Relaxed structures: NaAcTe2

Films of NaAcTe2 with (11-20) faces were cut to different thicknesses. Each has the bulk's composition, and bare surfaces. Indices refer to the conventional cell of the ordered crystal (R-3m). On the cubic axes of the simpler crystal in which Na and Ac aren't told apart, (11-20) is of the type {110}. The in-plane lattice was held at the bulk's, and all atoms relaxed.

NaAcTe2 (R-3m), relaxed in HSE06 (VASP):
{"group": "R-3m", "cell": {"a": 4.762, "c": 22.6}, "sites": [["Ac", "3b", 0, 0, 0.5], ["Na", "3a", 0, 0, 0], ["Te", "6c", 0, 0, 0.2495]]}

The (11-20) surface of NaAcTe2 (R-3m), 4.7 Å film, relaxed in HSE06 (VASP):
8
Lattice="8.0207 0.023 0 -2.8492 7.7398 0 0 0 15.3589" pbc="T T F"
Te 1.381 1.871 6.361
Te 3.791 5.892 6.361
Ac 4.01 0.012 6.915
Na -1.425 3.87 7.001
Na 0 0 8.358
Ac 2.586 3.881 8.444
Te 5.215 2.022 8.998
Te -0.044 5.741 8.998

The (11-20) surface of NaAcTe2 (R-3m), 4.7 Å film, relaxed in PBEsol (VASP):
8
Lattice="7.8829 0.0003 0 -2.822 7.6659 0 0 0 15.3589" pbc="T T F"
Te 1.333 1.862 6.366
Te 3.728 5.804 6.366
Ac 3.941 0 6.895
Na -1.411 3.833 6.951
Na 0 0 8.407
Ac 2.53 3.833 8.464
Te 5.139 1.971 8.993
Te -0.078 5.695 8.993

The (11-20) surface of NaAcTe2 (R-3m), 4.7 Å film, relaxed in r2SCAN (VASP):
8
Lattice="8.0135 0.0142 0 -2.8551 7.756 0 0 0 15.3589" pbc="T T F"
Te 1.362 1.889 6.368
Te 3.796 5.881 6.368
Ac 4.007 0.007 6.887
Na -1.428 3.878 7.001
Na 0 0 8.358
Ac 2.579 3.885 8.472
Te 5.223 2.003 8.991
Te -0.065 5.767 8.991

The (11-20) surface of NaAcTe2 (R-3m), 7.1 Å film, relaxed in HSE06 (VASP):
12
Lattice="8.0207 0.023 0 -2.8492 7.7398 0 0 0 17.7179" pbc="T T F"
Te 1.434 1.886 6.46
Te 3.737 5.877 6.46
Ac 4.01 0.012 6.64
Na -1.425 3.87 6.74
Na 0 0 8.859
Te 5.341 1.931 8.859
Ac 2.586 3.881 8.859
Te -0.17 5.832 8.859
Na -1.425 3.87 10.978
Ac 4.01 0.012 11.078
Te 1.434 1.886 11.257
Te 3.737 5.877 11.257

The (11-20) surface of NaAcTe2 (R-3m), 7.1 Å film, relaxed in PBEsol (VASP):
12
Lattice="7.8829 0.0003 0 -2.822 7.6659 0 0 0 17.7179" pbc="T T F"
Te 1.38 1.867 6.476
Te 3.681 5.799 6.476
Ac 3.941 0 6.645
Na -1.411 3.833 6.717
Na 0 0 8.859
Te 5.254 1.887 8.859
Ac 2.53 3.833 8.859
Te -0.193 5.779 8.859
Na -1.411 3.833 11.001
Ac 3.941 0 11.073
Te 1.38 1.867 11.242
Te 3.681 5.799 11.242

The (11-20) surface of NaAcTe2 (R-3m), 7.1 Å film, relaxed in r2SCAN (VASP):
12
Lattice="8.0135 0.0142 0 -2.8551 7.756 0 0 0 17.7179" pbc="T T F"
Te 1.412 1.887 6.458
Te 3.746 5.883 6.458
Ac 4.007 0.007 6.618
Na -1.428 3.878 6.75
Na 0 0 8.859
Te 5.34 1.92 8.859
Ac 2.579 3.885 8.859
Te -0.182 5.851 8.859
Na -1.428 3.878 10.968
Ac 4.007 0.007 11.1
Te 1.412 1.887 11.26
Te 3.746 5.883 11.26

The (11-20) surface of NaAcTe2 (R-3m), 9.4 Å film, relaxed in HSE06 (VASP):
16
Lattice="8.0207 0.023 0 -2.8492 7.7398 0 0 0 20.0768" pbc="T T F"
Te 1.406 1.876 6.381
Te 3.766 5.887 6.381
Ac 4.01 0.012 6.739
Na -1.425 3.87 6.867
Na 0 0 8.527
Ac 2.586 3.881 8.619
Te 5.299 1.933 8.91
Te -0.128 5.83 8.91
Te 1.297 1.96 11.167
Te 3.875 5.803 11.167
Ac 4.01 0.012 11.457
Na -1.425 3.87 11.55
Na 0 0 13.21
Ac 2.586 3.881 13.338
Te 5.19 2.017 13.695
Te -0.019 5.746 13.695

The (11-20) surface of NaAcTe2 (R-3m), 9.4 Å film, relaxed in PBEsol (VASP):
16
Lattice="7.8829 0.0003 0 -2.822 7.6659 0 0 0 20.0768" pbc="T T F"
Te 1.354 1.849 6.41
Te 3.707 5.817 6.41
Ac 3.941 0 6.765
Na -1.411 3.833 6.837
Na 0 0 8.596
Ac 2.53 3.833 8.638
Te 5.22 1.9 8.933
Te -0.159 5.766 8.933
Te 1.252 1.934 11.144
Te 3.809 5.733 11.144
Ac 3.941 0 11.439
Na -1.411 3.833 11.48
Na 0 0 13.24
Ac 2.53 3.833 13.312
Te 5.117 1.984 13.667
Te -0.057 5.682 13.667

The (11-20) surface of NaAcTe2 (R-3m), 9.4 Å film, relaxed in r2SCAN (VASP):
16
Lattice="8.0135 0.0142 0 -2.8551 7.756 0 0 0 20.0768" pbc="T T F"
Te 1.38 1.874 6.39
Te 3.779 5.897 6.39
Ac 4.007 0.007 6.712
Na -1.428 3.878 6.85
Na 0 0 8.581
Ac 2.579 3.885 8.625
Te 5.304 1.929 8.898
Te -0.146 5.841 8.898
Te 1.282 1.963 11.179
Te 3.877 5.807 11.179
Ac 4.007 0.007 11.452
Na -1.428 3.878 11.495
Na 0 0 13.227
Ac 2.579 3.885 13.365
Te 5.206 2.019 13.686
Te -0.048 5.751 13.686
